Relaxed structures from a DFT study of CH4 adsorbed on Si(100)-(2×1), with one NH2 and one H on each dimer, and every NH2 on the same side of the row

They can include metastable forms and reference structures, such as a clean host or a free molecule. Learned potentials proposed many of the starting structures, and made any amorphous part.

A slab (CH32N4Si56), relaxed in r2SCAN+rVV10 with the first 32 atoms held:
93
Lattice="10.8715 0 0 0 10.8715 0 0 0 28" pbc="T T F"
H 0.806 0.806 5.006
H 6.239 0.804 5
H 1.912 1.912 5.006
H 7.35 1.914 5
H 3.524 3.524 5.006
H 8.957 3.522 5
H 4.63 4.63 5.006
H 10.068 4.632 5
H 0.804 6.239 5
H 6.242 6.242 5.006
H 7.348 7.348 5.006
H 1.914 7.35 5
H 3.522 8.957 5
H 8.959 8.959 5.006
H 4.632 10.068 5
H 10.066 10.066 5.006
Si 0 0 5.928
Si 5.436 0 5.928
Si 2.718 2.718 5.928
Si 8.154 2.718 5.928
Si 0 5.436 5.928
Si 5.436 5.436 5.928
Si 2.718 8.154 5.928
Si 8.154 8.154 5.928
Si 4.077 1.359 7.287
Si 9.513 1.359 7.287
Si 1.359 4.077 7.287
Si 6.795 4.077 7.287
Si 4.077 6.795 7.287
Si 9.513 6.795 7.287
Si 1.359 9.513 7.287
Si 6.795 9.513 7.287
Si 8.131 0.025 8.644
Si 5.459 2.696 8.643
Si 10.848 2.741 8.644
Si 8.176 5.413 8.643
Si 2.696 5.459 8.644
Si 0.023 8.132 8.643
Si 5.413 8.177 8.644
Si 2.74 10.85 8.643
Si 1.358 1.359 9.92
Si 4.079 4.078 9.921
Si 6.795 6.794 9.919
Si 9.514 9.516 9.919
Si 6.795 1.361 10.083
Si 9.511 4.075 10.082
Si 1.358 6.795 10.081
Si 4.076 9.513 10.081
Si 0.002 -0.001 11.241
Si 2.722 2.715 11.236
Si 5.442 5.432 11.242
Si 8.158 8.152 11.232
Si 8.159 2.712 11.486
Si 0.005 5.429 11.478
Si 2.723 8.148 11.479
Si 5.441 10.867 11.478
Si 9.604 1.295 12.737
Si 4.008 1.428 12.722
Si 1.452 4.013 12.726
Si 6.727 4.145 12.734
Si 4.168 6.732 12.728
Si 9.444 6.864 12.718
Si 6.888 9.45 12.722
Si 1.291 9.581 12.725
Si 2.211 0.506 13.937
Si 4.923 3.223 13.939
Si 7.645 5.953 13.935
Si 10.364 8.657 13.934
Si 0.527 2.238 13.972
Si 3.239 4.955 13.969
Si 5.957 7.679 13.965
Si 8.675 10.383 13.971
H 2.593 0.128 15.336
H 5.291 2.838 15.339
H 8.031 5.599 15.337
H 10.741 8.275 15.333
N 0.229 2.742 15.615
N 2.928 5.447 15.613
N 5.653 8.176 15.609
N 8.361 10.851 15.62
H 10.594 3.612 15.724
H 2.429 6.32 15.73
H 5.148 9.045 15.724
H 7.875 0.856 15.757
H 10.681 2.048 16.222
H 8.035 3.157 16.177
H 2.507 4.746 16.211
H 5.243 7.475 16.215
H 7.935 10.141 16.205
C 7.968 3.238 17.261
H 6.971 3.581 17.53
H 8.704 3.961 17.611
H 8.163 2.271 17.721

A slab (CH32N4Si56), relaxed in r2SCAN+rVV10 with the first 32 atoms held:
93
Lattice="10.8715 0 0 0 10.8715 0 0 0 28" pbc="T T F"
H 0.806 0.806 5.006
H 6.239 0.804 5
H 1.912 1.912 5.006
H 7.35 1.914 5
H 3.524 3.524 5.006
H 8.957 3.522 5
H 4.63 4.63 5.006
H 10.068 4.632 5
H 0.804 6.239 5
H 6.242 6.242 5.006
H 7.348 7.348 5.006
H 1.914 7.35 5
H 3.522 8.957 5
H 8.959 8.959 5.006
H 4.632 10.068 5
H 10.066 10.066 5.006
Si 0 0 5.928
Si 5.436 0 5.928
Si 2.718 2.718 5.928
Si 8.154 2.718 5.928
Si 0 5.436 5.928
Si 5.436 5.436 5.928
Si 2.718 8.154 5.928
Si 8.154 8.154 5.928
Si 4.077 1.359 7.287
Si 9.513 1.359 7.287
Si 1.359 4.077 7.287
Si 6.795 4.077 7.287
Si 4.077 6.795 7.287
Si 9.513 6.795 7.287
Si 1.359 9.513 7.287
Si 6.795 9.513 7.287
Si 8.131 0.024 8.644
Si 5.461 2.696 8.643
Si 10.848 2.741 8.645
Si 8.177 5.41 8.642
Si 2.697 5.459 8.643
Si 0.022 8.135 8.644
Si 5.413 8.176 8.644
Si 2.737 10.85 8.644
Si 1.353 1.357 9.924
Si 4.081 4.078 9.918
Si 6.795 6.79 9.916
Si 9.516 9.519 9.922
Si 6.798 1.363 10.082
Si 9.509 4.072 10.084
Si 1.359 6.797 10.078
Si 4.074 9.514 10.08
Si 2.725 2.713 11.23
Si 5.446 5.427 11.241
Si 8.163 8.145 11.226
Si 10.866 0.006 11.255
Si 5.439 0 11.474
Si 8.162 2.706 11.493
Si 0.007 5.43 11.472
Si 2.719 8.152 11.481
Si 4.008 1.43 12.723
Si 1.45 4.011 12.712
Si 6.73 4.142 12.734
Si 4.16 6.724 12.72
Si 9.444 6.857 12.717
Si 6.869 9.43 12.702
Si 1.289 9.585 12.732
Si 9.589 1.287 12.767
Si 2.217 0.506 13.943
Si 4.921 3.227 13.939
Si 7.64 5.955 13.928
Si 10.363 8.652 13.935
Si 0.538 2.238 13.967
Si 3.229 4.954 13.963
Si 5.924 7.676 13.959
Si 8.636 10.339 13.965
H 2.587 0.141 15.347
H 5.281 2.837 15.339
H 8.034 5.595 15.328
H 10.732 8.277 15.339
N 5.412 8.22 15.521
N 0.305 2.775 15.615
N 2.907 5.47 15.599
N 8.08 10.569 15.609
H 7.315 0.351 15.727
H 10.557 3.565 15.743
H 2.405 6.346 15.687
H 8.076 2.8 16.1
H 4.931 7.551 16.109
H 6.089 8.752 16.054
H 2.458 4.779 16.189
H 0.079 2.072 16.306
H 8.781 10.768 16.311
C 7.822 3.025 17.135
H 7.057 3.798 17.152
H 7.442 2.13 17.625
H 8.706 3.379 17.663

A slab (CH32N4Si56), relaxed in r2SCAN+rVV10 with the first 32 atoms held:
93
Lattice="10.8715 0 0 0 10.8715 0 0 0 28" pbc="T T F"
H 0.806 0.806 5.006
H 6.239 0.804 5
H 1.912 1.912 5.006
H 7.35 1.914 5
H 3.524 3.524 5.006
H 8.957 3.522 5
H 4.63 4.63 5.006
H 10.068 4.632 5
H 0.804 6.239 5
H 6.242 6.242 5.006
H 7.348 7.348 5.006
H 1.914 7.35 5
H 3.522 8.957 5
H 8.959 8.959 5.006
H 4.632 10.068 5
H 10.066 10.066 5.006
Si 0 0 5.928
Si 5.436 0 5.928
Si 2.718 2.718 5.928
Si 8.154 2.718 5.928
Si 0 5.436 5.928
Si 5.436 5.436 5.928
Si 2.718 8.154 5.928
Si 8.154 8.154 5.928
Si 4.077 1.359 7.287
Si 9.513 1.359 7.287
Si 1.359 4.077 7.287
Si 6.795 4.077 7.287
Si 4.077 6.795 7.287
Si 9.513 6.795 7.287
Si 1.359 9.513 7.287
Si 6.795 9.513 7.287
Si 8.131 0.024 8.644
Si 5.461 2.696 8.643
Si 10.848 2.74 8.645
Si 8.177 5.41 8.642
Si 2.696 5.459 8.643
Si 0.022 8.135 8.644
Si 5.412 8.177 8.644
Si 2.736 10.851 8.644
Si 1.353 1.357 9.925
Si 4.08 4.077 9.917
Si 6.795 6.79 9.915
Si 9.516 9.52 9.923
Si 6.799 1.363 10.082
Si 9.508 4.072 10.084
Si 1.358 6.797 10.078
Si 4.074 9.515 10.08
Si 2.725 2.713 11.231
Si 5.444 5.428 11.239
Si 8.163 8.144 11.226
Si 10.864 0.007 11.258
Si 5.439 0.001 11.474
Si 8.163 2.705 11.494
Si 0.006 5.429 11.471
Si 2.718 8.152 11.479
Si 4.009 1.431 12.725
Si 1.449 4.011 12.712
Si 6.729 4.143 12.731
Si 4.159 6.724 12.718
Si 9.443 6.856 12.717
Si 6.869 9.429 12.701
Si 1.289 9.584 12.731
Si 9.588 1.287 12.772
Si 2.219 0.505 13.942
Si 4.92 3.231 13.939
Si 7.638 5.955 13.927
Si 10.364 8.651 13.934
Si 0.54 2.237 13.969
Si 3.227 4.956 13.962
Si 5.922 7.676 13.957
Si 8.635 10.335 13.967
H 2.587 0.141 15.347
H 5.284 2.85 15.341
H 8.027 5.591 15.327
H 10.733 8.275 15.339
N 5.41 8.219 15.52
N 0.318 2.766 15.621
N 2.901 5.474 15.597
N 8.078 10.551 15.612
H 7.306 0.323 15.736
H 2.404 6.352 15.684
H 10.549 3.536 15.766
H 8.105 2.735 16.097
H 4.931 7.548 16.107
H 6.091 8.745 16.054
H 2.449 4.785 16.186
H 0.13 2.053 16.313
H 8.778 10.751 16.314
C 7.926 2.866 17.163
H 6.929 2.503 17.409
H 7.992 3.923 17.412
H 8.667 2.309 17.734

A slab (CH32N4Si56), relaxed in r2SCAN+rVV10 with the first 32 atoms held:
93
Lattice="10.8715 0 0 0 10.8715 0 0 0 28" pbc="T T F"
H 0.806 0.806 5.006
H 6.239 0.804 5
H 1.912 1.912 5.006
H 7.35 1.914 5
H 3.524 3.524 5.006
H 8.957 3.522 5
H 4.63 4.63 5.006
H 10.068 4.632 5
H 0.804 6.239 5
H 6.242 6.242 5.006
H 7.348 7.348 5.006
H 1.914 7.35 5
H 3.522 8.957 5
H 8.959 8.959 5.006
H 4.632 10.068 5
H 10.066 10.066 5.006
Si 0 0 5.928
Si 5.436 0 5.928
Si 2.718 2.718 5.928
Si 8.154 2.718 5.928
Si 0 5.436 5.928
Si 5.436 5.436 5.928
Si 2.718 8.154 5.928
Si 8.154 8.154 5.928
Si 4.077 1.359 7.287
Si 9.513 1.359 7.287
Si 1.359 4.077 7.287
Si 6.795 4.077 7.287
Si 4.077 6.795 7.287
Si 9.513 6.795 7.287
Si 1.359 9.513 7.287
Si 6.795 9.513 7.287
Si 8.131 0.025 8.644
Si 5.459 2.696 8.643
Si 10.848 2.741 8.644
Si 8.176 5.413 8.643
Si 2.696 5.459 8.644
Si 0.023 8.132 8.643
Si 5.413 8.176 8.644
Si 2.74 10.849 8.643
Si 1.358 1.359 9.921
Si 4.079 4.078 9.921
Si 6.795 6.794 9.919
Si 9.514 9.515 9.919
Si 6.795 1.361 10.083
Si 9.511 4.075 10.082
Si 1.358 6.795 10.081
Si 4.076 9.513 10.081
Si 0.002 -0.001 11.241
Si 2.722 2.715 11.236
Si 5.441 5.432 11.241
Si 8.158 8.152 11.233
Si 8.16 2.711 11.486
Si 0.006 5.428 11.478
Si 2.723 8.148 11.479
Si 5.441 10.867 11.478
Si 9.604 1.295 12.738
Si 4.008 1.428 12.723
Si 1.452 4.013 12.726
Si 6.727 4.145 12.733
Si 4.168 6.732 12.729
Si 9.444 6.864 12.718
Si 6.888 9.45 12.722
Si 1.291 9.581 12.725
Si 2.211 0.506 13.938
Si 4.924 3.223 13.939
Si 7.646 5.951 13.935
Si 10.364 8.656 13.934
Si 0.527 2.238 13.972
Si 3.239 4.955 13.969
Si 5.957 7.678 13.966
Si 8.675 10.383 13.971
H 2.593 0.128 15.337
H 5.292 2.839 15.339
H 8.03 5.596 15.338
H 10.742 8.275 15.333
N 0.23 2.741 15.615
N 2.927 5.447 15.613
N 5.654 8.175 15.61
N 8.361 10.848 15.62
H 10.59 3.608 15.726
H 2.429 6.32 15.729
H 5.148 9.044 15.726
H 7.875 0.853 15.759
H 10.689 2.044 16.224
H 8.018 3.166 16.217
H 2.505 4.746 16.211
H 5.245 7.473 16.216
H 7.936 10.138 16.204
C 7.985 3.19 17.306
H 6.964 3.386 17.626
H 8.323 2.237 17.71
H 8.635 3.987 17.663
